Relaxed structures: In0.5Ga0.5As/In0.1875Al0.5625Ga0.25As on In0.25Al0.75As(001)

Each layer is strained to the substrate's lattice, and an alloy is one quasirandom cell.

Bulk In0.1875Al0.5625Ga0.25As, strained in its (001) plane (9 Al, 16 As, 4 Ga and 3 In atoms), relaxed in r2SCAN+rVV10:
32
Lattice="8.1614 0 0 0 8.1614 0 0 0 11.4121" pbc="T T T"
Al 4.101 4.096 0.696
In 8.142 4.094 0.691
Al 4.093 8.147 0.691
Al 8.14 8.146 0.682
As 2.044 8.064 2.028
As 6.105 0.001 2.115
As 2.139 4.178 2.138
As 6.027 4.079 2.222
In 2.071 2.009 3.564
Ga 6.084 2.011 3.573
Al 2.07 6.154 3.562
Ga 6.088 6.151 3.571
As 0.002 6.219 4.91
As 8.066 1.946 4.993
As 4.078 6.137 5.019
As 4.17 2.033 5.102
In 8.15 4.101 6.439
Al 4.097 8.149 6.447
Al 8.142 8.145 6.436
Ga 4.103 4.098 6.452
As 2.05 0 7.82
As 6.11 8.142 7.845
As 2.137 4.081 7.93
As 6.035 4.088 7.954
Al 2.072 2.01 9.267
Ga 6.088 2.004 9.276
Al 6.093 6.148 9.277
Al 2.077 6.152 9.266
As 0.001 1.947 10.615
As 8.156 6.216 10.588
As 4.078 2.029 10.725
As 4.095 6.132 10.7

A superlattice of the two layers (13 Al, 48 As, 18 Ga and 17 In atoms), relaxed in r2SCAN:
96
Lattice="8.1614 0 0 0 8.1614 0 0 0 35.0077" pbc="T T T"
Ga 4.116 4.12 0.683
Ga 8.116 4.126 0.674
Ga 4.126 8.121 0.736
In 8.12 8.123 0.746
As 2.035 4.088 2
As 2.152 0.003 2.148
As 6.116 4.185 2.128
As 6.01 8.056 2.277
In 2.086 2.094 3.682
In 6.085 2.086 3.697
In 2.076 6.078 3.684
Ga 6.079 6.073 3.69
As 8.055 6.115 5.109
As 0.009 2.036 5.229
As 4.184 6.012 5.234
As 4.082 2.152 5.354
Ga 4.121 4.121 6.782
In 8.128 4.116 6.769
In 4.116 8.126 6.778
In 8.119 8.117 6.774
As 2.144 4.187 8.208
As 6.023 4.085 8.321
As 2.037 8.052 8.331
As 6.118 0.006 8.444
In 2.074 2.078 9.749
Ga 2.079 6.076 9.747
Ga 6.084 2.084 9.768
Ga 6.093 6.086 9.756
As 0.005 6.011 11.085
As 8.059 2.157 11.19
As 4.087 6.106 11.191
As 4.182 2.049 11.297
Ga 4.111 4.112 12.649
Ga 8.127 4.12 12.634
Ga 4.12 8.126 12.611
In 8.132 8.132 12.607
As 2.151 0.004 14.022
As 2.035 4.085 13.977
As 6.121 4.183 14.086
As 6.018 8.061 14.131
In 6.086 2.048 15.607
In 2.085 2.052 15.61
In 2.078 6.117 15.607
Ga 6.083 6.117 15.595
As 8.051 6.218 17.034
As 0.002 1.942 17.159
As 4.194 6.094 17.155
As 4.089 2.066 17.281
Al 4.122 4.116 18.621
In 8.122 4.119 18.581
Al 4.112 8.126 18.55
Al 8.119 8.122 18.569
As 2.05 8.028 19.879
As 2.131 4.198 20.017
As 6.097 8.155 20.013
As 6.035 4.082 20.145
In 2.071 1.996 21.405
Ga 6.084 2.004 21.472
Al 2.069 6.155 21.455
Ga 6.088 6.154 21.477
As 0.006 6.223 22.804
As 8.08 1.941 22.869
As 4.074 6.137 22.913
As 4.155 2.029 22.977
Ga 4.096 4.093 24.335
In 8.155 4.096 24.32
Al 8.147 8.148 24.319
Al 4.092 8.151 24.33
As 2.048 0 25.7
As 6.111 8.144 25.719
As 2.136 4.08 25.819
As 6.034 4.087 25.833
Al 2.07 2.004 27.145
Al 2.074 6.157 27.146
Ga 6.088 2 27.151
Al 6.091 6.153 27.154
As 0.001 1.944 28.488
As 8.156 6.218 28.467
As 4.075 2.012 28.596
As 4.091 6.15 28.577
Al 4.093 4.091 29.942
In 8.144 4.09 29.974
Al 4.09 8.151 30.008
Al 8.144 8.15 29.97
As 2.027 8.079 31.348
As 6.124 0.006 31.415
As 2.156 4.165 31.4
As 6.003 4.076 31.462
Ga 6.087 2.038 32.847
Al 2.066 6.128 32.828
Ga 6.089 6.125 32.826
In 2.068 2.033 32.886
As 8.156 6.047 34.162
As 8.042 2.122 34.294
As 4.082 6.146 34.265
As 4.197 2.017 34.396
